Relaxed structures: Pm-3m MgAu(100) on P21/c La2SiO5(010)

6 cells of MgAu(100) on 1 of La2SiO5(010), with [012] along [001]; the film is strained by +0.9% and −3.8% in the plane and +2.7% along its normal. The learned potential PET-MAD placed the film on the substrate, for up to three pairs of terminations. DFT then relaxed up to 6 Å on each side of the interface, with the rest of the substrate held and the rest of the film rigid, and the same atoms of each slab alone.

The interface (24 Au, 20 La, 24 Mg, 50 O and 10 Si atoms), relaxed in r2SCAN+rVV10:
128
Lattice="7.0117 0 0 -2.962 8.7938 0 0 0 44.8" pbc="T T F"
O -0.28 3.738 6.629
O -0.182 1.078 7.416
O 1.026 7.808 7.426
La -1.102 8.633 7.473
La 0.918 5.48 7.676
Si -0.38 2.646 7.784
O -1.247 6.298 7.861
O 3.266 5.423 8.213
O 5.292 2.623 8.783
O 0.806 3.132 8.841
Si 4.555 6.111 8.931
La 5.159 0.142 9.108
O 2.796 0.94 9.23
O 4.349 7.703 9.344
La 3.096 3.392 9.623
O 4.907 5.214 10.231
O 1.329 5.254 10.267
La -0.475 3.397 10.989
O 0.948 7.767 11.126
La 1.575 0.075 11.174
O 6.346 0.999 11.15
Si 1.122 6.204 11.547
O 1.717 2.571 11.601
O 4.192 3.191 11.866
O -0.131 5.59 12.405
Si 2.915 2.626 12.71
O 2.348 6.218 12.655
O 3.111 1.05 13.118
O -2.303 7.8 13.073
La 2.444 8.693 13.06
La 4.545 5.372 13.279
O -0.83 3.582 14.02
O 2.676 3.582 13.981
La 1.04 5.372 14.721
O 6.617 1.05 14.882
O 1.203 7.8 14.927
La -1.062 8.693 14.941
Si -0.591 2.626 15.291
O -1.158 6.218 15.345
O 3.375 5.59 15.595
O 0.674 3.204 16.156
O 5.208 2.575 16.406
Si 4.641 6.167 16.46
La 5.111 0.101 16.81
O 2.846 0.994 16.824
O -2.568 7.744 16.869
La 3.01 3.422 17.03
O 4.879 5.212 17.731
O 1.373 5.212 17.77
La -0.496 3.422 18.472
O 0.938 7.744 18.633
La 1.605 0.101 18.691
O 6.352 0.994 18.678
Si 1.135 6.167 19.042
O 1.702 2.575 19.096
O 4.18 3.204 19.346
O -0.148 5.631 19.892
Si 2.916 2.612 20.208
O 2.345 6.213 20.153
La 2.451 8.706 20.548
O -2.314 7.775 20.571
O 3.091 1.046 20.656
La 4.535 5.366 20.764
O -0.749 3.55 21.347
O 2.701 3.588 21.469
La 0.997 5.374 22.162
O -0.255 1.042 22.344
O 1.227 7.791 22.429
La -1.075 8.61 22.529
Si -0.552 2.64 22.67
O -1.254 6.215 22.85
O 3.331 5.477 23.196
O 5.095 2.491 23.542
O 0.695 3.288 23.496
Si 4.603 6.072 24.032
La 5.193 0.155 24.213
La 2.966 3.186 24.178
O 2.916 0.857 24.378
O 4.292 7.585 24.595
O 5.108 5.098 25.219
Mg 2.789 0.456 26.342
Mg -0.542 6.177 26.486
Mg 3.861 7.822 26.731
Mg 4.989 3.838 26.817
Mg 0.512 2.318 26.988
Mg 2.186 5.1 27.055
Au 5.231 1.173 27.231
Au 1.322 7.452 27.938
Au 2.913 2.68 27.979
Au 1.469 0.027 28.548
Au 0.023 4.487 28.546
Au 4.384 5.923 28.542
Mg 3.71 0.783 29.898
Mg 3.352 8.106 29.934
Mg 0.82 2.253 30.016
Mg 4.905 3.565 29.95
Mg -0.501 6.712 30.03
Mg 2.194 5.143 30.063
Au 1.547 0.04 31.614
Au 4.306 5.913 31.597
Au 5.738 1.472 31.658
Au 2.9 2.93 31.716
Au 0.037 4.421 31.651
Au 1.447 7.391 31.769
Mg 3.648 0.762 33.323
Mg 0.817 2.228 33.323
Mg 4.998 3.694 33.323
Mg 2.167 5.159 33.323
Mg -0.664 6.625 33.323
Mg 3.517 8.091 33.323
Au 1.558 0.031 34.98
Au 5.739 1.497 34.98
Au 2.908 2.962 34.98
Au 0.077 4.428 34.98
Au 4.258 5.894 34.98
Au 1.427 7.359 34.98
Mg 3.647 0.761 36.713
Mg 0.816 2.226 36.713
Mg 4.997 3.692 36.713
Mg 2.166 5.158 36.713
Mg -0.665 6.623 36.713
Mg 3.516 8.089 36.713
Au 1.557 0.027 38.229
Au 5.737 1.492 38.229
Au 2.907 2.958 38.229
Au 0.076 4.424 38.229
Au 4.256 5.889 38.229
Au 1.426 7.355 38.229

The strained slab of Pm-3m MgAu(100) alone (24 Au and 24 Mg atoms), relaxed in r2SCAN+rVV10:
48
Lattice="7.0117 0 0 -2.962 8.7938 0 0 0 25.6" pbc="T T F"
Mg 3.632 0.734 7.019
Mg 0.802 2.199 7.019
Mg 4.982 3.665 7.019
Mg 2.151 5.13 7.019
Mg -0.679 6.596 7.019
Mg 3.501 8.062 7.019
Au 1.542 0.001 8.572
Au 5.723 1.466 8.572
Au 2.892 2.932 8.572
Au 0.061 4.397 8.572
Au 4.242 5.863 8.572
Au 1.411 7.329 8.572
Mg 3.633 0.733 10.286
Mg 0.802 2.199 10.286
Mg 4.983 3.665 10.286
Mg 2.152 5.13 10.286
Mg -0.679 6.596 10.286
Mg 3.502 8.062 10.286
Au 1.542 0 11.976
Au 5.723 1.466 11.976
Au 2.892 2.931 11.976
Au 0.061 4.397 11.976
Au 4.242 5.862 11.976
Au 1.411 7.328 11.976
Mg 3.633 0.733 13.637
Mg 0.802 2.198 13.637
Mg 4.983 3.664 13.637
Mg 2.152 5.129 13.637
Mg -0.679 6.595 13.637
Mg 3.502 8.061 13.637
Au 1.543 0.001 15.294
Au 5.724 1.467 15.294
Au 2.893 2.932 15.294
Au 0.062 4.398 15.294
Au 4.243 5.864 15.294
Au 1.412 7.329 15.294
Mg 3.632 0.731 17.027
Mg 0.801 2.196 17.027
Mg 4.982 3.662 17.027
Mg 2.151 5.128 17.027
Mg -0.68 6.593 17.027
Mg 3.501 8.059 17.027
Au 5.723 1.462 18.543
Au 2.892 2.928 18.543
Au 0.061 4.394 18.543
Au 4.242 5.859 18.543
Au 1.411 7.325 18.543
Au -1.42 8.791 18.543

The interface (24 Au, 20 La, 24 Mg, 50 O and 10 Si atoms), relaxed in r2SCAN+rVV10:
128
Lattice="7.0117 0 0 -2.962 8.7938 0 0 0 46.08" pbc="T T F"
O -0.28 3.738 7.11
O -0.182 1.078 7.897
O 1.026 7.808 7.906
La -1.102 8.633 7.954
La 0.918 5.48 8.157
Si -0.38 2.646 8.264
O -1.247 6.298 8.342
O 3.266 5.423 8.694
O 5.292 2.623 9.263
O 0.806 3.132 9.322
Si 4.555 6.111 9.412
La 5.159 0.142 9.589
O 2.796 0.94 9.711
O 4.349 7.703 9.824
La 3.096 3.392 10.103
O 4.907 5.214 10.712
O 1.329 5.254 10.748
La -0.475 3.397 11.469
O 6.346 0.999 11.631
O 0.948 7.767 11.606
La 1.575 0.075 11.654
Si 1.122 6.204 12.027
O 1.717 2.571 12.082
O 4.192 3.191 12.346
O -0.131 5.59 12.886
O 2.348 6.218 13.136
Si 2.915 2.626 13.19
La 2.444 8.693 13.54
O 3.111 1.05 13.599
O -2.303 7.8 13.554
La 4.545 5.372 13.76
O -0.83 3.582 14.5
O 2.676 3.582 14.461
La 1.04 5.372 15.201
O 6.617 1.05 15.362
O 1.203 7.8 15.408
La -1.062 8.693 15.421
Si -0.591 2.626 15.771
O -1.158 6.218 15.825
O 3.375 5.59 16.075
O 0.674 3.204 16.637
O 5.208 2.575 16.887
Si 4.641 6.167 16.941
La 5.111 0.101 17.291
O 2.846 0.994 17.304
O -2.568 7.744 17.349
La 3.01 3.422 17.511
O 4.879 5.212 18.212
O 1.373 5.212 18.251
La -0.496 3.422 18.952
O 0.938 7.744 19.113
La 1.605 0.101 19.172
O 6.352 0.994 19.158
Si 1.135 6.167 19.522
O 1.702 2.575 19.576
O 4.18 3.204 19.826
O -0.149 5.614 20.365
O 2.336 6.216 20.636
Si 2.925 2.597 20.689
O 3.107 1.029 21.112
O -2.314 7.784 21.067
La 2.464 8.714 21.059
La 4.526 5.374 21.244
O -0.802 3.582 21.926
O 2.722 3.552 21.969
La 0.974 5.386 22.6
O -0.286 1.102 22.859
O 1.244 7.814 22.985
La -1.092 8.647 23.061
Si -0.519 2.691 23.248
O -1.231 6.16 23.408
O 3.258 5.592 23.513
O 0.749 3.377 24.014
O 5.227 2.552 24.261
Si 4.484 6.181 24.434
La 5.158 0.186 24.745
O 2.985 1.002 24.723
La 3.06 3.278 24.654
O 4.276 7.744 24.794
O 4.511 5.154 25.684
Au 2.636 6.512 27.396
Au 0.055 8.058 27.393
Au 0.163 0.855 27.48
Au 1.501 3.637 27.501
Au -1.173 4.984 27.458
Au 4.455 2.091 27.553
Mg -2.088 7.293 28.868
Mg 2.289 1.422 29.018
Mg 3.617 4.35 28.979
Mg 2.153 8.69 29.03
Mg -0.545 2.913 29.148
Mg 0.744 5.843 29.077
Au -1.359 5.15 30.707
Au 2.903 6.532 30.725
Au 0.007 8.033 30.735
Au 0.188 0.666 30.765
Au 4.353 2.123 30.776
Au 1.582 3.603 30.782
Mg 2.269 1.413 32.422
Mg -0.554 2.894 32.388
Mg 3.634 4.346 32.414
Mg 0.79 5.814 32.375
Mg -2.046 7.288 32.41
Mg 2.133 8.727 32.389
Au 0.184 0.682 34.073
Au 4.364 2.148 34.073
Au 1.534 3.613 34.073
Au -1.297 5.079 34.073
Au 2.884 6.545 34.073
Au 0.053 8.01 34.073
Mg 2.273 1.416 35.724
Mg -0.558 2.882 35.724
Mg 3.623 4.348 35.724
Mg 0.792 5.813 35.724
Mg -2.039 7.279 35.724
Mg 2.142 8.745 35.724
Au 0.183 0.682 37.447
Au 4.364 2.148 37.447
Au 1.533 3.613 37.447
Au -1.298 5.079 37.447
Au 2.883 6.545 37.447
Au 0.052 8.01 37.447
Mg 2.272 1.416 38.98
Mg -0.559 2.881 38.98
Mg 3.622 4.347 38.98
Mg 0.791 5.813 38.98
Mg -2.04 7.278 38.98
Mg 2.141 8.744 38.98

The strained slab of Pm-3m MgAu(100) alone (24 Au and 24 Mg atoms), relaxed in r2SCAN+rVV10:
48
Lattice="7.0117 0 0 -2.962 8.7938 0 0 0 25.6" pbc="T T F"
Au 0.126 0.807 7.04
Au 4.442 2.183 7.049
Au 2.837 6.55 7.048
Au 0.142 7.927 7.042
Au 1.521 3.628 7.054
Au -1.25 5.1 7.054
Mg 2.307 1.405 8.499
Mg -2.04 7.325 8.497
Mg -0.538 2.924 8.647
Mg 3.64 4.367 8.551
Mg 0.807 5.807 8.647
Mg 2.159 8.763 8.597
Au 0.222 0.688 10.325
Au 4.352 2.172 10.335
Au 1.579 3.608 10.343
Au -1.314 5.123 10.342
Au 2.925 6.563 10.335
Au 0.047 8.039 10.325
Mg 2.288 1.428 11.985
Mg -0.545 2.9 11.96
Mg 3.639 4.366 11.988
Mg 0.81 5.829 11.96
Mg -2.022 7.302 11.986
Mg 2.158 8.763 11.958
Au 0.198 0.701 13.65
Au 4.379 2.166 13.65
Au 1.548 3.632 13.65
Au -1.283 5.097 13.65
Au 2.898 6.563 13.65
Au 0.067 8.029 13.65
Mg 2.288 1.435 15.301
Mg -0.543 2.9 15.301
Mg 3.638 4.366 15.301
Mg 0.807 5.832 15.301
Mg -2.024 7.297 15.301
Mg 2.157 8.763 15.301
Au 0.197 0.7 17.024
Au 4.378 2.166 17.024
Au 1.547 3.632 17.024
Au -1.284 5.097 17.024
Au 2.897 6.563 17.024
Au 0.066 8.029 17.024
Mg 2.286 1.434 18.557
Mg -0.544 2.9 18.557
Mg 3.636 4.365 18.557
Mg 0.805 5.831 18.557
Mg -2.026 7.297 18.557
Mg 2.155 8.762 18.557
